Relaxed structures from a DFT study of an O vacancy holding one H in amorphous In-Ga oxide (In:Ga = 2:1)

They can include metastable forms and reference structures, such as a clean host or a free molecule. Learned potentials proposed many of the starting structures, and made any amorphous part.

A periodic cell (Ga24HIn48O107, charge +1), relaxed in r2SCAN:
180
Lattice="13.1928 0 0 0 13.1928 0 0 0 13.1928" pbc="T T T"
O 12.423 8.043 0.059
O 4.567 10.466 0.075
O 9.297 3.242 0.15
O 3.983 2.734 0.295
In 4.777 7.073 0.32
Ga 0.306 1.619 0.436
In 8.336 9.239 0.375
In 11.298 12.166 0.351
O 6.646 2.57 0.633
In 3.222 11.918 0.681
In 8.066 12.309 0.736
Ga 10.923 7.102 0.846
O 6.674 7.994 0.839
In 0.531 9.649 0.833
O 9.616 0.505 0.86
O 1.734 0.255 1.108
Ga 10.716 4.192 1.199
O 5.548 5.362 1.27
In 7.537 6.075 1.289
O 4.63 0.242 1.427
Ga 5.272 3.616 1.359
O 1.406 2.846 1.475
O 12.325 0.64 1.572
O 7.188 10.68 1.648
O 9.677 5.804 1.659
O 3.866 8.172 1.738
In 8.378 2.107 1.843
In 5.331 9.631 1.862
O 1.887 10.826 1.924
O 12.155 10.911 1.936
O 1.082 7.727 1.962
O 12.246 5.048 2.075
In 3.073 1.577 2.214
O 9.191 8.966 2.267
O 10.347 2.773 2.37
O 7.421 0.227 2.515
Ga 0.445 3.947 2.564
O 11.36 7.698 2.6
In 0.509 12.505 2.661
O 4.332 11.312 2.837
O 4.367 3.133 2.922
Ga 5.66 12.678 2.968
Ga 11.439 1.549 3.222
In 10.947 9.733 3.151
O 7.342 3.134 3.348
O 1.615 5.144 3.315
O 7.468 6.327 3.313
In 12.961 6.622 3.403
In 2.718 7.625 3.404
O 12.767 2.828 3.741
In 9.591 6.452 3.689
O 6.082 8.861 3.784
In 7.979 9.826 3.781
Ga 2.726 10.809 3.824
O 2.156 0.768 3.972
O 4.899 0.799 4.05
O 4.244 6.313 3.976
O 9.602 11.192 4.02
Ga 5.948 6.978 4.072
O 12.422 0.21 4.224
Ga 5.799 2.467 4.27
O 0.998 11.313 4.324
O 6.622 11.639 4.32
O 9.809 1.348 4.416
In 3.333 4.476 4.406
O 9.576 4.502 4.434
O 3.426 9.261 4.473
In 8.384 12.903 4.477
Ga 8.598 2.95 4.774
O 1.064 7.352 4.82
O 9.097 8.089 4.915
O 11.433 6.41 5.034
O 12.079 9.515 5.069
Ga 3.493 0.3 5.239
In 0.626 1.813 5.249
O 7.169 1.607 5.341
O 5.198 3.885 5.269
In 5.325 10.255 5.375
In 12.499 11.621 5.526
O 3.497 11.666 5.486
O 2.298 3.146 5.636
In 11.12 4.414 5.765
O 6.37 6.859 5.886
Ga 0.406 8.567 5.986
H 1.695 9.435 6.007
O 7.396 9.675 6.096
In 10.736 8.178 6.268
O 12.092 2.592 6.354
Ga 7.785 7.893 6.354
O 9.308 3.054 6.527
In 10.361 1.141 6.585
O 8.72 12.911 6.606
O 4.324 1.138 6.661
In 5.475 5.151 6.841
O 1.613 0.849 6.89
In 6.39 0.667 7.022
O 3.581 6.121 7.002
O 11.787 12.916 6.968
Ga 2.92 2.286 7.226
O 4.57 9.738 7.242
In 2.509 10.644 7.235
O 10.32 10.048 7.323
O 6.344 11.821 7.336
O 0.415 11.1 7.399
O 9.134 7.449 7.544
O 12.519 8.114 7.505
In 8.392 11.008 7.481
O 11.584 4.976 7.706
O 7.151 4.729 7.929
O 4.142 3.614 7.958
In 4.05 7.872 8.083
O 1.344 3.411 8.278
In 0.315 13.058 8.271
In 12.211 3.119 8.44
In 8.532 3.212 8.463
In 2.604 5.01 8.499
O 2.286 8.931 8.475
In 11.949 10.203 8.56
Ga 5.175 11.148 8.598
O 3.474 11.908 8.556
O 6.97 1.774 8.688
O 10.297 1.933 8.659
O 5.905 7.159 8.706
In 12.304 6.241 9.09
Ga 9.241 8.222 9.23
O 7.995 9.701 9.159
O 3.281 1.457 9.51
O 12.879 1.463 9.463
Ga 6.977 5.701 9.493
O 2.975 6.663 9.735
O 11.976 12.037 9.67
In 4.864 2.913 9.766
O 8.932 12.287 9.88
O 5.668 12.512 9.927
O 10.615 7.037 10.018
O 4.96 9.936 10.013
In 10.663 0.442 10.071
In 1.475 2.352 10.138
Ga 3.28 12.887 10.104
O 12.498 4.304 10.231
O 8.475 4.43 10.203
O 10.327 9.585 10.245
O 1.416 12.562 10.168
O 8.012 7.14 10.253
O 13.151 9.766 10.28
In 7.366 0.48 10.394
O 5.577 4.831 10.41
In 1.721 8.466 10.358
In 6.389 8.499 10.357
O 3.023 4.002 10.639
O 0.14 7.096 10.628
Ga 8.896 10.678 10.815
Ga 0.101 11.55 10.933
Ga 4.094 5.84 10.989
O 9.012 1.641 11.239
O 6.104 2.119 11.203
In 11.71 8.421 11.347
In 9.37 6.035 11.507
O 5.067 7.355 11.515
In 5.527 11.227 11.647
O 7.387 9.947 11.727
O 3.825 12.81 11.908
O 11.447 0.444 12.01
In 7.664 3.404 11.958
Ga 12.403 4.355 12.037
O 1.212 2.176 12.124
O 1.814 8.755 12.418
O 6.79 12.856 12.407
O 7.709 5.403 12.57
Ga 10.284 1.743 12.718
O 11.059 5.469 12.725
O 3.198 5.843 12.714
O 9.779 7.869 12.733
O 13.039 11.253 12.691
In 5.23 1.103 12.815
In 2.401 3.831 12.758
O 9.531 11.081 12.796
O 0.679 4.985 12.903
O 11.903 2.897 13.148
In 1.264 6.903 13.171

A periodic cell (Ga24HIn48O107, charge +1), relaxed in HSE06:
180
Lattice="13.1928 0 0 0 13.1928 0 0 0 13.1928" pbc="T T T"
O 12.396 8.039 0.016
O 4.548 10.532 0.048
O 11.882 2.804 0.102
O 9.311 3.183 0.226
In 4.762 7.048 0.242
In 11.276 12.104 0.223
In 8.322 9.197 0.327
Ga 0.362 1.595 0.441
O 3.988 2.742 0.382
O 6.648 2.562 0.658
In 0.539 9.609 0.656
In 3.23 11.961 0.707
In 8.059 12.271 0.701
O 9.617 0.435 0.844
O 6.652 7.972 0.772
Ga 10.885 7.087 0.858
O 5.556 5.364 1.207
O 1.813 0.26 1.269
O 12.362 0.503 1.348
Ga 10.679 4.124 1.347
In 7.537 6.085 1.282
Ga 5.294 3.626 1.406
O 4.65 0.28 1.456
O 1.411 2.843 1.508
O 7.193 10.633 1.608
O 9.653 5.743 1.743
O 3.893 8.186 1.66
O 12.122 10.736 1.724
In 5.324 9.637 1.795
O 1.831 10.755 1.812
In 8.364 2.048 1.861
O 1.125 7.502 1.899
O 9.202 8.886 2.199
In 3.104 1.615 2.325
O 12.233 4.837 2.275
In 0.356 12.313 2.445
O 7.455 0.176 2.505
O 10.335 2.646 2.464
O 11.391 7.627 2.595
Ga 0.381 3.691 2.756
O 4.312 11.341 2.766
O 4.411 3.191 2.989
Ga 5.678 12.687 2.964
In 10.937 9.715 3.068
Ga 11.374 1.32 3.248
O 7.45 6.356 3.293
In 2.742 7.695 3.315
O 7.38 3.117 3.368
In 12.989 6.518 3.392
O 1.458 4.828 3.695
In 9.584 6.431 3.715
O 6.052 8.852 3.746
In 7.955 9.739 3.693
O 12.872 2.327 3.772
Ga 2.775 10.896 3.812
O 11.919 12.818 3.768
O 4.21 6.308 3.895
O 9.508 11.086 3.925
O 4.958 0.813 4.043
Ga 5.92 6.967 4.051
O 1.158 11.651 4.242
O 2.354 1.315 4.292
Ga 5.838 2.486 4.304
O 6.605 11.624 4.301
O 3.428 9.318 4.41
In 8.428 12.811 4.448
O 9.797 1.291 4.492
In 3.346 4.501 4.543
O 9.544 4.528 4.555
O 1.091 7.419 4.708
Ga 8.648 2.91 4.795
O 9.118 8.096 4.887
O 12.129 9.631 4.91
O 11.441 6.453 5.084
Ga 3.599 0.365 5.295
O 7.216 1.615 5.348
In 5.343 10.244 5.35
O 5.179 3.854 5.364
In 12.583 11.703 5.41
O 3.561 11.727 5.475
In 0.781 2.158 5.553
O 6.429 6.832 5.845
Ga 0.426 8.675 5.822
H 1.686 9.605 5.862
In 10.997 4.583 5.98
O 7.381 9.649 6.075
In 10.772 8.278 6.211
O 2.315 3.538 6.264
Ga 7.822 7.887 6.326
O 12.193 2.902 6.419
O 12.154 0.12 6.644
In 10.377 1.112 6.587
O 9.339 2.993 6.582
O 8.791 12.843 6.581
O 4.554 1.129 6.691
O 3.699 6.21 6.799
In 5.564 5.181 6.875
In 6.612 0.636 7.045
O 1.797 0.994 6.995
O 4.569 9.769 7.208
O 10.383 10.181 7.218
In 2.532 10.678 7.217
O 12.574 8.32 7.329
O 0.447 11.213 7.309
Ga 3.249 2.161 7.439
O 6.433 11.817 7.401
O 9.197 7.527 7.509
In 8.404 10.931 7.462
O 7.189 4.724 7.982
O 11.137 4.949 7.99
In 2.47 5.062 7.959
In 4.073 7.883 8.049
O 4.16 3.716 8.113
In 0.409 13.142 8.238
O 2.318 8.955 8.419
In 12.037 10.191 8.433
In 12.018 3.109 8.541
In 8.595 3.226 8.512
O 3.487 11.979 8.509
Ga 5.173 11.201 8.58
O 7.159 1.709 8.701
O 10.315 1.778 8.664
O 5.907 7.136 8.676
O 0.778 4.36 8.826
O 8.024 9.637 9.144
O 13.135 1.622 9.34
Ga 9.27 8.141 9.252
O 3.213 1.579 9.42
In 12.337 5.863 9.382
O 2.934 6.582 9.53
O 12 12.088 9.512
Ga 6.975 5.675 9.552
O 8.841 12.232 9.9
O 5.584 12.582 9.935
In 4.783 3.049 9.955
O 5.011 9.973 9.966
In 10.523 0.307 10.084
O 10.644 6.986 10.074
O 1.442 12.516 10.085
Ga 3.272 12.969 10.073
In 1.467 2.686 10.16
In 1.692 8.387 10.246
O 10.329 9.551 10.214
O 13.143 9.739 10.176
O 8.452 4.391 10.251
O 8.01 7.108 10.27
In 6.37 8.475 10.332
In 7.318 0.485 10.424
O 11.874 4.102 10.491
O 5.557 4.915 10.496
O 0.144 7.049 10.68
O 3.051 3.964 10.821
Ga 8.856 10.595 10.774
Ga 0.103 11.534 10.805
Ga 3.966 5.869 10.898
O 6.083 2.138 11.223
O 8.966 1.615 11.29
In 11.719 8.41 11.297
O 4.933 7.416 11.435
In 9.415 5.977 11.524
In 5.492 11.246 11.611
O 7.342 9.918 11.701
O 11.388 0.413 11.919
O 3.782 12.899 11.896
In 7.697 3.365 12.013
O 1.22 2.18 12.125
Ga 12.303 4.248 12.219
O 1.785 8.708 12.304
O 6.751 12.848 12.414
O 7.775 5.358 12.601
O 13.024 11.236 12.551
Ga 10.293 1.698 12.747
O 3.144 5.868 12.678
O 9.748 7.817 12.738
O 9.496 11.041 12.743
In 5.211 1.12 12.843
O 0.656 4.937 12.823
In 2.398 3.826 12.882
O 11.049 5.456 12.895
In 1.207 6.862 13.059
